Relaxed structures: Pnma K2SO4(010) on R3m GeTe(11-20)

1 cell of K2SO4(010) on 3 of GeTe(11-20), with [100] along [1-102]; the film is strained by +4.8% and +1.4% in the plane and −1.9% along its normal. The learned potential PET-MAD placed the film on the substrate, for up to three pairs of terminations. DFT then relaxed up to 6 Å on each side of the interface, with the rest of the substrate held and the rest of the film rigid, and the same atoms of each slab alone.

The strained slab of Pnma K2SO4(010) alone (28 K, 56 O and 14 S atoms), relaxed in r2SCAN+rVV10:
98
Lattice="4.6005 6.0019 0 -8.358 6.0019 0 0 0 33.6" pbc="T T F"
O -7.333 5.55 7.301
O -2.955 7.111 7.303
K -5.613 7.624 8.24
K -1.364 9.233 8.273
O -3.755 5.059 8.364
S -2.806 6.203 8.445
O -4.442 10.176 8.389
S -3.64 11.428 8.448
O -0.811 0.591 8.524
O -1.406 5.686 8.533
K -1.776 3.083 8.622
K 1.373 5.474 8.594
O -7.41 5.395 9.7
O -3.104 6.967 9.703
O 0.549 3.313 9.932
O 0.937 7.688 9.937
S 1.369 3.386 11.173
O -2.852 3.58 11.213
O 2.122 4.661 11.198
K -5.033 5.659 11.199
O -6.058 8.23 11.204
S 0.755 8.482 11.182
O -0.635 9.011 11.208
K -3.55 9.225 11.194
K -0.767 0.878 11.262
K -1.146 5.807 11.267
O 0.47 3.319 12.358
O 0.956 7.606 12.367
O -7.29 5.28 12.808
O -3.265 7.05 12.807
K -1.788 3.072 14.017
O -3.937 5.059 14.021
K 1.374 5.45 14.016
O -1.606 5.754 14.015
S -3.023 6.221 14.014
O 3.933 6.473 14.012
K -6.034 7.799 14.014
K -1.072 8.9 14.016
O -4.371 10.028 14.016
S -3.555 11.261 14.014
O -7.291 5.283 15.22
O -3.264 7.063 15.211
O 0.464 3.391 15.594
O 1.038 7.617 15.597
K -0.793 0.874 16.799
S 1.328 3.412 16.8
O -2.89 3.612 16.802
O 2.148 4.642 16.801
K -5.04 5.599 16.795
K -1.159 5.776 16.798
O -6.161 8.199 16.8
S 0.796 8.452 16.8
O -0.62 8.919 16.798
K -3.602 9.227 16.797
O 0.463 3.39 18.006
O 1.036 7.614 18.002
O -7.29 5.28 18.376
O -3.265 7.05 18.375
K -1.788 3.072 19.585
O -3.937 5.059 19.589
K 1.374 5.45 19.584
O -1.606 5.754 19.583
S -3.023 6.221 19.581
O 3.933 6.473 19.58
K -6.034 7.799 19.582
K -1.072 8.9 19.584
O -4.371 10.028 19.584
S -3.555 11.261 19.582
O -7.291 5.283 20.788
O -3.264 7.063 20.779
O 0.471 3.317 21.245
O 0.957 7.607 21.235
K -0.768 0.875 22.336
K -1.149 5.813 22.329
S 1.373 3.381 22.429
O -2.853 3.58 22.392
O 2.124 4.657 22.406
K -5.021 5.657 22.38
O -6.057 8.223 22.395
S 0.756 8.482 22.421
O -0.635 9.007 22.394
K -3.554 9.238 22.393
O 0.553 3.306 23.671
O 0.94 7.684 23.664
O -7.408 5.401 23.91
O -3.11 6.96 23.907
K -1.774 3.082 24.981
K 1.375 5.468 25.012
O -0.808 0.589 25.093
O -1.405 5.689 25.076
S -2.806 6.201 25.166
O -4.44 10.172 25.214
S -3.639 11.425 25.162
O -3.753 5.055 25.255
K -1.387 9.229 25.339
K -5.609 7.599 25.362
O -7.33 5.541 26.311
O -2.953 7.113 26.307
